Relaxed point defects in Cu2ZnSiSe4 (Pmn21)

Each is one defect in a periodic cell, named by the atoms that it adds and removes. Nearby atoms may have rearranged, and its site needn't be the most stable one. Unless it was free, the lattice is the bulk crystal's, which may come from another functional.

Zn in place of one Se atom (Cu16Se31Si8Zn9, charge -2), loosely relaxed in r2SCAN:
64
Lattice="7.7376 6.772 -6.4513 7.7376 -6.772 -6.4513 -7.7376 6.772 -6.4513" pbc="T T T"
Se 7.72 4.627 -17.12
Se 5.657 7.843 -17.072
Cu 5.746 5.607 -16.17
Si 3.921 9.03 -16.164
Se 3.798 2.188 -13.875
Se 11.639 2.179 -13.878
Se 4.159 8.882 -13.867
Se 5.833 5.528 -13.782
Se 7.717 2.32 -13.7
Se 1.869 5.741 -13.719
Cu 1.837 1.146 -12.997
Cu 13.603 1.146 -12.993
Si 7.718 4.48 -12.994
Zn 3.796 4.406 -12.91
Cu 2.073 8.066 -12.948
Cu 5.738 1.268 -12.836
Cu 9.695 1.268 -12.835
Cu 6.487 7.599 -12.776
Se -0.019 4.563 -10.681
Se 7.72 4.618 -10.684
Se 7.72 -1.963 -10.592
Se 2.04 1.071 -10.622
Se 3.866 -2.382 -10.522
Se 11.572 -2.38 -10.52
Se -2.014 7.915 -10.535
Se 1.977 7.916 -10.538
Se 5.719 7.924 -10.515
Se 5.681 1.179 -10.449
Se 9.755 1.18 -10.45
Se 3.801 4.429 -10.447
Cu 1.955 -1.163 -9.715
Zn -0.021 2.239 -9.675
Si 3.778 2.255 -9.711
Zn 7.717 2.395 -9.704
Cu 5.767 5.633 -9.712
Si 3.846 9.011 -9.731
Zn -0.018 9.143 -9.728
Cu 5.717 -1.111 -9.649
Cu 9.721 -1.109 -9.645
Cu -1.906 5.659 -9.638
Cu 1.868 5.661 -9.639
Se 3.546 2.115 -7.414
Zn -0.018 2.503 -7.388
Se 7.719 -4.292 -7.338
Se 1.863 -1.241 -7.329
Se 5.825 -1.036 -7.269
Se -5.894 5.618 -7.31
Se 5.858 5.619 -7.312
Se 7.718 2.348 -7.233
Se -1.896 5.806 -7.241
Se 1.857 5.807 -7.242
Zn -3.805 4.393 -6.55
Zn 3.893 -2.376 -6.467
Si 7.717 -2.137 -6.497
Cu 5.63 1.287 -6.496
Zn 3.767 4.399 -6.548
Si 7.718 4.519 -6.522
Si -0.019 4.598 -6.486
Cu 1.233 0.839 -6.328
Se 1.982 1.153 -4.063
Se 3.899 -2.342 -4.001
Zn -0.02 2.504 -3.398
Cu 1.934 -1.139 -3.258
Si 3.856 2.24 -3.278

Zn in place of one Se atom (Cu16Se31Si8Zn9, charge -4), loosely relaxed in r2SCAN:
64
Lattice="7.7376 6.772 -6.4513 7.7376 -6.772 -6.4513 -7.7376 6.772 -6.4513" pbc="T T T"
Se 7.714 4.474 -16.998
Se 5.853 7.96 -16.904
Cu 5.718 5.604 -16.143
Se 3.959 2.151 -13.855
Se 3.773 8.858 -13.907
Se 8.038 1.349 -13.816
Se 11.749 2.31 -13.849
Se 1.68 5.584 -13.694
Se 5.741 5.706 -13.75
Zn 3.762 4.474 -13.089
Cu 10.25 0.689 -12.982
Si 7.64 4.328 -13.024
Cu 1.815 7.84 -12.974
Cu 5.861 1.038 -12.895
Cu 1.959 1.214 -12.855
Cu 13.677 1.234 -12.851
Cu 5.672 7.879 -12.838
Si -0.214 4.443 -12.654
Se 11.565 -2.388 -10.589
Se 7.661 -2.208 -10.553
Se 9.835 1.061 -10.57
Se 4.077 4.326 -10.611
Se 7.797 4.708 -10.596
Se 2.188 7.89 -10.586
Se 5.761 1.135 -10.489
Se 2.005 1.162 -10.453
Se -2.023 7.838 -10.505
Se 5.743 7.876 -10.465
Se 3.8 -2.352 -10.442
Se 0.407 4.897 -9.92
Zn 7.794 2.453 -9.779
Cu 5.72 -1.133 -9.68
Si 11.656 2.223 -9.749
Si 3.898 2.252 -9.687
Si 3.936 9.06 -9.69
Cu 9.682 -1.221 -9.631
Cu 1.874 -1.124 -9.591
Zn 0.081 8.889 -9.622
Zn 0.068 2.556 -9.488
Cu -1.862 5.578 -9.499
Cu 5.848 5.633 -9.538
Cu 2.691 5.804 -9.454
Zn 1.155 5.797 -7.649
Se 3.827 2.49 -7.415
Se 7.814 -4.416 -7.33
Se 5.76 -1.017 -7.32
Se 7.675 2.372 -7.269
Se 1.773 -0.996 -7.223
Se -5.955 5.662 -7.195
Se 5.914 5.715 -7.168
Se -0.105 2.258 -7.066
Zn 3.465 5.089 -7.054
Se -2.216 5.491 -7.116
Zn 3.776 -2.166 -6.527
Cu 5.655 1.226 -6.454
Cu 2.019 1.264 -6.425
Zn -4.122 4.261 -6.428
Si -0.222 4.479 -6.419
Si 7.693 4.499 -6.418
Se 3.963 -2.375 -4.019
Se 2.099 1.087 -4.026
Zn 0.065 2.306 -3.276
Si 3.916 2.294 -3.267
Cu 2.033 -1.19 -3.146

Zn in place of one Se atom (Cu16Se31Si8Zn9, charge -1, atomic moments summing to 0.5 μB), relaxed in r2SCAN:
64
Lattice="7.7376 6.772 -6.4513 7.7376 -6.772 -6.4513 -7.7376 6.772 -6.4513" pbc="T T T"
Se 7.719 4.636 -17.138
Se 5.659 7.863 -17.048
Cu 5.739 5.609 -16.206
Se 3.819 2.171 -13.894
Se 11.623 2.17 -13.897
Se 3.986 8.964 -13.879
Se 5.848 5.55 -13.815
Se 7.718 2.346 -13.728
Se 1.846 5.712 -13.679
Cu 1.857 1.164 -12.972
Cu 13.583 1.162 -12.972
Si 7.719 4.496 -12.991
Cu 5.767 1.226 -12.88
Cu 9.673 1.227 -12.886
Zn 3.811 4.401 -12.94
Si -0.02 4.574 -12.884
Cu 5.783 7.726 -12.909
Cu 1.979 8.027 -12.925
Se 7.718 4.636 -10.693
Se 2.037 1.092 -10.597
Se -0.019 4.466 -10.6
Se 3.876 -2.368 -10.521
Se 11.56 -2.37 -10.519
Se 7.72 -1.94 -10.537
Se 5.687 1.167 -10.486
Se 9.751 1.165 -10.491
Se 3.816 4.435 -10.479
Se -2.03 7.896 -10.52
Se 1.993 7.895 -10.526
Se 5.735 7.939 -10.54
Cu 1.96 -1.161 -9.752
Si 11.627 2.265 -9.75
Zn -0.017 9.151 -9.755
Si 3.809 2.265 -9.749
Zn 7.72 2.393 -9.748
Cu 5.769 5.651 -9.727
Si 3.848 9.028 -9.744
Cu 5.708 -1.097 -9.604
Cu 9.731 -1.095 -9.602
Cu -1.89 5.623 -9.644
Cu 1.851 5.626 -9.646
Zn -0.023 2.106 -9.495
Se 1.853 -1.222 -7.361
Se 3.714 2.193 -7.426
Se 7.719 -4.325 -7.313
Se 7.717 2.368 -7.274
Se -5.907 5.653 -7.326
Se 5.869 5.653 -7.328
Se 5.852 -1.06 -7.23
Se -1.856 5.749 -7.249
Se 1.819 5.75 -7.249
Zn -0.015 2.295 -7.137
Zn 3.889 -2.373 -6.487
Cu 1.921 0.951 -6.451
Cu 5.719 1.253 -6.468
Zn -3.826 4.48 -6.542
Zn 3.787 4.482 -6.539
Si 7.718 4.534 -6.537
Si -0.018 4.52 -6.407
Se 1.964 1.166 -4.085
Se 3.883 -2.337 -4.027
Cu 1.93 -1.123 -3.274
Si 3.852 2.255 -3.29
Zn -0.021 2.54 -3.338

Zn in place of one Si atom (Cu16Se32Si7Zn9, charge -2), relaxed in r2SCAN:
64
Lattice="7.7376 6.772 -6.4513 7.7376 -6.772 -6.4513 -7.7376 6.772 -6.4513" pbc="T T T"
Se 7.737 4.623 -17.109
Se 5.7 7.878 -16.974
Cu 5.768 5.602 -16.138
Se 3.843 2.182 -13.894
Se 11.628 2.181 -13.893
Se 3.867 8.934 -13.876
Se 7.733 2.348 -13.698
Se 5.874 5.628 -13.747
Se 1.854 5.678 -13.676
Zn 3.865 4.406 -12.958
Si 7.735 4.51 -12.971
Cu 1.919 1.155 -12.907
Cu 5.774 1.156 -12.902
Cu 9.687 1.16 -12.906
Cu 13.552 1.154 -12.906
Cu 5.822 7.914 -12.913
Cu 1.914 7.973 -12.9
Se 7.737 4.61 -10.664
Se -0.001 4.603 -10.605
Se 3.883 -2.37 -10.503
Se 11.59 -2.37 -10.504
Se 7.738 -2.127 -10.547
Se 2.036 1.105 -10.524
Se 5.724 1.095 -10.503
Se 9.749 1.094 -10.505
Se 3.874 4.385 -10.502
Se -2.015 7.904 -10.514
Se 2.013 7.905 -10.519
Se 5.722 7.888 -10.514
Zn 7.738 2.348 -9.753
Cu 1.968 -1.17 -9.684
Si 3.881 2.234 -9.724
Si 11.592 2.233 -9.724
Zn 0.001 2.323 -9.654
Cu -1.987 5.621 -9.67
Cu 1.98 5.625 -9.667
Cu 5.782 5.613 -9.684
Si 3.875 9.027 -9.741
Zn -0.001 9.138 -9.717
Cu 5.799 -1.177 -9.614
Cu 9.676 -1.176 -9.613
Se 3.871 2.163 -7.426
Se 1.861 -1.146 -7.293
Se 0.001 2.245 -7.291
Se 7.735 2.391 -7.278
Se -5.892 5.656 -7.288
Se -1.954 5.717 -7.318
Se 1.953 5.717 -7.315
Se 5.893 5.656 -7.29
Se 7.735 -4.394 -7.234
Se 5.882 -1.093 -7.227
Zn 3.873 -2.366 -6.507
Si 7.736 -2.242 -6.45
Cu 1.918 1.141 -6.462
Zn -3.81 4.457 -6.547
Zn 0 4.518 -6.513
Zn 3.812 4.458 -6.547
Si 7.738 4.544 -6.514
Cu 5.821 1.199 -6.444
Se 3.857 -2.389 -4.051
Se 2.012 1.116 -4.063
Si 3.859 2.255 -3.291
Zn -0.002 2.448 -3.267
Cu 1.952 -1.156 -3.23

Zn in place of one Si atom (Cu16Se32Si7Zn9, charge -1, atomic moments summing to 0.9 μB), relaxed in r2SCAN:
64
Lattice="7.7376 6.772 -6.4513 7.7376 -6.772 -6.4513 -7.7376 6.772 -6.4513" pbc="T T T"
Se 7.737 4.627 -17.102
Se 5.703 7.876 -16.972
Cu 5.759 5.594 -16.146
Se 3.84 2.178 -13.887
Se 11.633 2.178 -13.886
Se 3.879 8.934 -13.871
Se 7.735 2.345 -13.696
Se 5.876 5.622 -13.749
Se 1.852 5.681 -13.675
Zn 3.861 4.405 -12.956
Si 7.736 4.506 -12.966
Cu 1.915 1.152 -12.908
Cu 5.777 1.159 -12.912
Cu 9.692 1.161 -12.913
Cu 13.557 1.15 -12.907
Cu 5.829 7.908 -12.918
Cu 1.92 7.981 -12.903
Se 7.737 4.614 -10.658
Se -0.001 4.614 -10.605
Se 3.893 -2.371 -10.507
Se 11.579 -2.371 -10.506
Se 7.737 -2.126 -10.544
Se 2.032 1.104 -10.522
Se 5.721 1.099 -10.504
Se 9.752 1.099 -10.505
Se 3.87 4.388 -10.498
Se -2.017 7.907 -10.515
Se 2.015 7.907 -10.517
Se 5.726 7.888 -10.511
Zn 7.737 2.35 -9.754
Cu 1.977 -1.177 -9.694
Si 3.874 2.235 -9.726
Si 11.598 2.234 -9.726
Zn -0.001 2.326 -9.67
Cu -1.981 5.62 -9.666
Cu 1.976 5.622 -9.664
Cu 5.781 5.61 -9.687
Si 3.877 9.025 -9.737
Zn -0.001 9.139 -9.715
Cu 5.797 -1.175 -9.616
Cu 9.676 -1.175 -9.615
Se 3.859 2.163 -7.42
Se 1.859 -1.15 -7.296
Se 0 2.251 -7.296
Se 7.736 2.387 -7.276
Se -5.894 5.654 -7.288
Se -1.95 5.719 -7.317
Se 1.949 5.72 -7.314
Se 5.893 5.654 -7.29
Se 7.736 -4.395 -7.232
Se 5.883 -1.09 -7.225
Zn -3.817 4.461 -6.551
Zn 3.816 4.461 -6.551
Zn 3.875 -2.367 -6.505
Si 7.737 -2.242 -6.452
Cu 1.908 1.138 -6.467
Zn -0.001 4.519 -6.509
Si 7.736 4.541 -6.509
Cu 5.816 1.207 -6.449
Se 2.009 1.115 -4.061
Se 3.862 -2.385 -4.047
Si 3.858 2.253 -3.286
Zn -0.001 2.444 -3.263
Cu 1.953 -1.16 -3.233

Si in place of one Se atom (Cu16Se31Si9Zn8, charge -2), relaxed in r2SCAN:
64
Lattice="7.7376 6.772 -6.4513 7.7376 -6.772 -6.4513 -7.7376 6.772 -6.4513" pbc="T T T"
Se 7.741 4.611 -17.1
Se 5.734 7.902 -16.956
Cu 5.777 5.614 -16.133
Se 3.88 2.126 -13.869
Se 11.607 2.188 -13.871
Se 3.873 8.93 -13.87
Se 7.769 2.398 -13.693
Se 1.84 5.642 -13.73
Se 5.844 5.676 -13.736
Zn 3.857 4.379 -12.967
Si 7.712 4.553 -12.967
Cu 5.851 1.136 -12.914
Cu 9.648 1.094 -12.906
Cu 13.547 1.137 -12.909
Cu 1.911 1.165 -12.887
Cu 1.915 7.938 -12.929
Cu 5.81 7.929 -12.871
Se 7.722 -2.175 -10.655
Se 7.738 4.621 -10.655
Se 0.036 4.63 -10.641
Se 3.866 -2.372 -10.477
Se 11.621 -2.399 -10.486
Se 2.019 1.12 -10.499
Se 5.737 1.107 -10.516
Se 9.768 1.098 -10.508
Se 3.874 4.38 -10.516
Se -1.992 7.871 -10.489
Se 2.035 7.889 -10.546
Se 5.715 7.866 -10.484
Cu 1.948 -1.155 -9.664
Cu 5.801 -1.168 -9.678
Cu 9.676 -1.21 -9.68
Si 3.886 2.237 -9.712
Si 11.603 2.242 -9.72
Zn 0.011 2.393 -9.659
Zn 7.76 2.353 -9.747
Si 3.865 9.014 -9.721
Zn 0.035 9.12 -9.712
Cu -1.939 5.585 -9.644
Cu 1.966 5.598 -9.607
Cu 5.78 5.578 -9.641
Se 3.908 2.148 -7.427
Si 1.864 5.812 -7.373
Se 7.731 -4.413 -7.273
Se 1.84 -1.086 -7.274
Se 5.888 -1.103 -7.284
Se 7.743 2.387 -7.273
Se -1.891 5.633 -7.26
Se 5.878 5.625 -7.253
Se -5.873 5.656 -7.275
Se -0.038 2.376 -7.23
Zn 3.586 4.492 -6.575
Si 0.146 4.627 -6.571
Zn 3.862 -2.344 -6.521
Si 7.717 -2.265 -6.488
Cu 1.918 1.216 -6.47
Zn -3.847 4.414 -6.498
Si 7.734 4.547 -6.509
Cu 5.843 1.162 -6.427
Se 2.036 1.116 -4.065
Se 3.874 -2.374 -4.047
Si 3.891 2.249 -3.267
Zn 0.004 2.382 -3.298
Cu 1.959 -1.154 -3.221

Si in place of one Cu atom (Cu15Se32Si9Zn8, charge +3), loosely relaxed in r2SCAN:
64
Lattice="7.7376 6.772 -6.4513 7.7376 -6.772 -6.4513 -7.7376 6.772 -6.4513" pbc="T T T"
Se 7.698 4.632 -17.076
Se 5.676 7.865 -16.952
Cu 5.75 5.601 -16.096
Se 11.627 2.161 -13.859
Se 3.832 8.933 -13.869
Se 3.854 2.123 -13.836
Se 7.711 2.377 -13.704
Se 1.877 5.673 -13.736
Se 5.877 5.672 -13.725
Si 1.921 1.164 -12.964
Si 7.735 4.538 -12.954
Cu 5.835 1.144 -12.859
Cu 13.544 1.127 -12.883
Cu 9.654 1.196 -12.89
Zn 3.885 4.512 -12.894
Si 0.056 4.595 -12.883
Cu 1.896 7.948 -12.866
Cu 5.798 7.962 -12.897
Se 7.741 -2.162 -10.644
Se 2.004 1.12 -10.607
Se 7.748 4.637 -10.65
Se 0.04 4.653 -10.607
Se 3.875 -2.366 -10.471
Se 11.589 -2.393 -10.472
Se 5.765 1.082 -10.492
Se 9.736 1.103 -10.502
Se 3.872 4.416 -10.462
Se -2.016 7.869 -10.498
Se 2.009 7.891 -10.486
Se 5.698 7.867 -10.509
Cu 1.935 -1.182 -9.715
Cu 9.681 -1.165 -9.676
Si 11.567 2.248 -9.722
Si 3.979 2.276 -9.75
Zn -0.193 2.433 -9.709
Zn 7.77 2.391 -9.748
Cu -1.959 5.591 -9.678
Cu 5.805 5.607 -9.675
Si 3.863 9.016 -9.709
Zn 0.013 9.138 -9.712
Cu 5.799 -1.196 -9.65
Cu 1.978 5.643 -9.619
Se 3.881 2.106 -7.467
Se 7.76 -4.465 -7.255
Se 5.92 -1.165 -7.267
Se 1.851 -1.123 -7.326
Se -0.009 2.374 -7.277
Se 7.758 2.425 -7.266
Se -5.875 5.72 -7.273
Se -1.809 5.672 -7.299
Se 5.833 5.656 -7.289
Se 1.878 5.678 -7.249
Zn 3.843 -2.369 -6.486
Cu 1.902 1.144 -6.531
Cu 5.851 1.139 -6.455
Zn 3.825 4.368 -6.507
Si 0.036 4.534 -6.502
Zn -3.657 4.34 -6.439
Si 7.619 4.532 -6.444
Se 1.995 1.084 -4.127
Se 3.862 -2.367 -4.021
Si 3.836 2.208 -3.388
Zn -0.019 2.326 -3.442
Cu 1.964 -1.126 -3.228

Si in place of one Cu atom (Cu15Se32Si9Zn8, charge +2, atomic moments summing to 0.7 μB), relaxed in r2SCAN:
64
Lattice="7.7376 6.772 -6.4513 7.7376 -6.772 -6.4513 -7.7376 6.772 -6.4513" pbc="T T T"
Se 7.73 4.624 -17.098
Se 5.713 7.864 -16.963
Cu 5.776 5.594 -16.114
Se 11.622 2.154 -13.865
Se 3.864 8.876 -13.885
Se 3.86 2.155 -13.837
Se 7.713 2.368 -13.709
Se 1.86 5.69 -13.736
Se 5.877 5.657 -13.734
Si 1.848 1.097 -12.988
Si 7.731 4.526 -12.958
Cu 5.817 1.143 -12.863
Cu 13.572 1.147 -12.896
Cu 9.653 1.195 -12.897
Zn 3.862 4.499 -12.9
Cu 5.83 7.94 -12.898
Cu 1.897 7.96 -12.878
Se 7.741 -2.138 -10.651
Se 7.736 4.617 -10.657
Se 0.021 4.658 -10.627
Se 3.882 -2.374 -10.474
Se 11.592 -2.378 -10.471
Se 5.74 1.102 -10.486
Se 9.747 1.11 -10.511
Se 2.031 1.15 -10.512
Se 3.873 4.429 -10.458
Se -2.023 7.882 -10.473
Se 2.015 7.894 -10.498
Se 5.711 7.874 -10.511
Cu 1.951 -1.161 -9.706
Cu 5.791 -1.174 -9.653
Cu 9.684 -1.153 -9.672
Si 11.596 2.233 -9.735
Si 3.948 2.288 -9.711
Zn -0.123 2.421 -9.716
Zn 7.76 2.371 -9.737
Cu -1.956 5.598 -9.664
Cu 5.806 5.613 -9.668
Si 3.868 9.012 -9.714
Zn 0.017 9.143 -9.716
Cu 1.965 5.642 -9.638
Se 3.852 2.159 -7.423
Se 7.674 -4.309 -7.302
Se 1.847 -1.125 -7.311
Se 5.871 -1.083 -7.269
Se 0 2.385 -7.269
Se 7.712 2.352 -7.262
Se -5.818 5.466 -7.338
Se -1.833 5.661 -7.283
Se 1.872 5.685 -7.263
Se 5.894 5.658 -7.283
Zn 3.855 -2.367 -6.504
Si 7.736 -2.131 -6.464
Cu 1.898 1.138 -6.479
Zn -3.691 4.29 -6.452
Zn 3.856 4.418 -6.5
Si 0.03 4.544 -6.503
Si 7.69 4.481 -6.48
Cu 5.789 1.181 -6.413
Se 1.994 1.084 -4.069
Se 3.891 -2.386 -4.043
Zn -0.022 2.364 -3.402
Cu 1.969 -1.185 -3.264
Si 3.839 2.229 -3.335

Si in place of one Zn atom (Cu16Se32Si9Zn7, charge +2), relaxed in r2SCAN:
64
Lattice="7.7376 6.772 -6.4513 7.7376 -6.772 -6.4513 -7.7376 6.772 -6.4513" pbc="T T T"
Se 7.739 4.591 -17.113
Se 5.84 7.918 -16.939
Cu 5.815 5.585 -16.12
Se 3.855 2.134 -13.871
Se 11.63 2.134 -13.87
Se 3.877 8.935 -13.856
Se 7.74 2.371 -13.7
Se 5.887 5.649 -13.735
Se 1.853 5.659 -13.708
Zn 3.882 4.386 -12.974
Cu 1.878 1.167 -12.894
Cu 5.817 1.186 -12.887
Cu 9.666 1.186 -12.891
Cu 13.606 1.162 -12.893
Si 7.741 4.525 -12.944
Cu 1.912 7.95 -12.889
Cu 5.834 7.921 -12.928
Se 7.738 -2.149 -10.673
Se 0 4.528 -10.606
Se 7.739 4.607 -10.643
Se 3.855 -2.371 -10.466
Se 11.617 -2.371 -10.467
Se 1.902 1.147 -10.49
Se 5.669 1.1 -10.503
Se 9.813 1.099 -10.506
Se 3.869 4.419 -10.495
Se -2.003 7.866 -10.502
Se 2.008 7.864 -10.505
Se 5.726 7.89 -10.54
Cu 1.918 -1.174 -9.668
Cu 5.784 -1.176 -9.66
Cu 9.688 -1.173 -9.657
Si 3.887 2.301 -9.687
Si 11.594 2.3 -9.686
Si 0.003 2.375 -9.73
Zn 7.744 2.356 -9.74
Cu -1.95 5.589 -9.658
Cu 1.946 5.589 -9.658
Cu 5.797 5.628 -9.671
Si 3.866 9.002 -9.724
Zn 0.004 9.122 -9.714
Se 3.869 2.162 -7.406
Se 0.003 2.385 -7.362
Se 7.741 -4.411 -7.32
Se 1.856 -1.121 -7.284
Se 5.888 -1.112 -7.26
Se 7.74 2.369 -7.277
Se -5.88 5.665 -7.274
Se -1.869 5.682 -7.278
Se 1.871 5.679 -7.277
Se 5.884 5.665 -7.276
Si 7.739 -2.274 -6.582
Zn 3.861 -2.385 -6.524
Cu 1.912 1.151 -6.476
Zn -3.883 4.417 -6.475
Zn 3.886 4.416 -6.477
Si 7.74 4.522 -6.51
Si 0 4.618 -6.519
Cu 5.833 1.176 -6.435
Se 2.017 1.115 -4.088
Se 3.868 -2.355 -4.044
Si 3.875 2.23 -3.273
Zn 0.003 2.355 -3.342
Cu 1.941 -1.145 -3.216

Zn in place of one Cu atom (Cu39Se80Si20Zn21, charge +1), relaxed in r2SCAN:
160
Lattice="-15.4752 0 0 -7.7376 -6.772 12.9026 -7.7376 13.5441 6.4513" pbc="T T T"
Se -15.468 4.625 2.262
Se -7.739 4.618 2.254
Se -13.467 1.111 2.43
Se -9.736 1.103 2.407
Se -5.724 1.106 2.399
Se -2.022 1.1 2.401
Se -11.607 4.423 2.426
Se -3.869 4.411 2.42
Cu -17.438 -1.174 3.243
Cu -13.531 -1.197 3.236
Cu -9.681 -1.178 3.242
Cu -5.79 -1.166 3.241
Si -3.877 2.249 3.176
Si -11.567 2.263 3.174
Zn -15.533 2.382 3.193
Zn -7.714 2.373 3.184
Cu -17.43 5.609 3.241
Cu -9.68 5.614 3.242
Cu -5.789 5.603 3.24
Cu -13.524 5.624 3.253
Se -19.348 2.161 5.479
Se -11.613 2.159 5.469
Se -19.353 8.919 5.477
Se -11.604 8.927 5.478
Se -17.332 -1.102 5.627
Se -13.62 -1.108 5.621
Se -9.594 -1.103 5.627
Se -5.883 -1.1 5.627
Se -15.477 2.366 5.644
Se -7.742 2.367 5.645
Se -17.331 5.669 5.627
Se -13.617 5.669 5.634
Se -9.592 5.668 5.627
Se -5.883 5.666 5.626
Se -15.478 9.138 5.645
Se -7.732 9.142 5.641
Zn -19.345 -2.357 6.384
Zn -11.603 -2.362 6.398
Si -15.478 -2.243 6.396
Si -7.736 -2.241 6.391
Zn -19.345 4.415 6.403
Zn -11.603 4.418 6.406
Si -15.475 4.535 6.401
Si -7.736 4.531 6.402
Zn -19.275 11.144 6.425
Zn -11.627 11.174 6.402
Si -15.465 11.298 6.402
Si -7.777 11.287 6.415
Cu -17.397 1.172 6.464
Cu -13.561 1.167 6.462
Cu -9.659 1.172 6.463
Cu -5.823 1.175 6.465
Cu -21.3 7.937 6.47
Cu -17.395 7.942 6.466
Cu -13.558 7.948 6.466
Cu -9.652 7.943 6.464
Se -15.474 -2.154 8.7
Se -7.735 -2.155 8.701
Se -15.476 4.61 8.704
Se -7.737 4.618 8.704
Se -23.225 11.381 8.71
Se -15.472 11.384 8.705
Se -13.462 1.105 8.848
Se -19.348 -2.364 8.868
Se -11.609 -2.363 8.868
Se -21.201 1.11 8.852
Se -17.487 1.108 8.85
Se -9.747 1.108 8.85
Se -19.347 4.407 8.87
Se -11.608 4.404 8.872
Se -21.199 7.876 8.855
Se -17.489 7.877 8.854
Se -13.462 7.876 8.853
Se -9.751 7.877 8.851
Se -19.34 11.176 8.875
Se -11.614 11.179 8.868
Si -19.351 -4.53 9.582
Si -11.612 -4.524 9.623
Zn -15.464 -4.401 9.625
Zn -7.757 -4.418 9.556
Si -19.342 2.244 9.623
Si -11.605 2.239 9.624
Zn -15.472 2.36 9.63
Zn -7.736 2.37 9.628
Si -19.343 9.005 9.631
Si -11.607 9.014 9.623
Zn -23.214 9.116 9.636
Zn -15.473 9.129 9.63
Cu -21.263 -1.161 9.683
Cu -17.425 -1.168 9.68
Cu -13.527 -1.166 9.689
Cu -9.689 -1.169 9.681
Cu -21.265 5.602 9.691
Cu -17.427 5.598 9.684
Cu -13.527 5.601 9.688
Cu -9.689 5.6 9.685
Se -19.299 -4.581 11.924
Se -11.612 -4.609 11.931
Se -19.342 2.16 11.928
Se -11.605 2.15 11.93
Se -19.348 8.927 11.934
Se -11.606 8.931 11.931
Se -15.477 -4.406 12.091
Se -7.79 -4.391 12.069
Se -21.349 -1.098 12.073
Se -17.322 -1.098 12.069
Se -13.623 -1.104 12.076
Se -9.587 -1.115 12.071
Se -23.215 2.367 12.093
Se -15.475 2.365 12.095
Se -25.068 5.667 12.074
Se -21.358 5.666 12.077
Se -17.329 5.665 12.073
Se -13.618 5.663 12.075
Se -23.218 9.136 12.1
Se -15.48 9.137 12.098
Zn -19.343 4.414 12.844
Zn -11.602 4.408 12.837
Si -23.212 4.531 12.848
Si -15.475 4.529 12.844
Zn -21.3 -5.607 12.874
Cu -17.372 -5.621 12.929
Cu -13.561 -5.6 12.915
Cu -9.684 -5.628 12.918
Zn -11.614 -2.359 12.857
Zn -19.324 -2.304 12.869
Si -23.203 -2.207 12.867
Si -15.47 -2.245 12.854
Cu -21.293 1.185 12.914
Cu -17.393 1.175 12.914
Cu -13.559 1.172 12.916
Cu -9.653 1.166 12.913
Cu -25.134 7.938 12.917
Cu -21.299 7.94 12.916
Cu -17.396 7.937 12.911
Cu -13.56 7.94 12.901
Se -23.21 4.618 15.153
Se -15.48 4.607 15.151
Se -25.223 1.109 15.302
Se -21.201 1.113 15.301
Se -17.487 1.109 15.301
Se -13.46 1.102 15.302
Se -27.079 4.401 15.311
Se -19.352 4.406 15.316
Se -25.226 7.877 15.311
Se -21.199 7.877 15.303
Se -17.5 7.866 15.3
Se -13.47 7.868 15.298
Si -27.081 2.24 16.071
Si -19.343 2.245 16.075
Zn -23.212 2.37 16.081
Zn -15.472 2.354 16.069
Cu -25.164 5.594 16.129
Cu -21.264 5.604 16.14
Cu -17.431 5.59 16.126
Cu -13.524 5.592 16.109
Se -29.085 5.607 18.509
Se -25.061 5.665 18.519
Se -21.358 5.67 18.527
Se -17.342 5.659 18.517
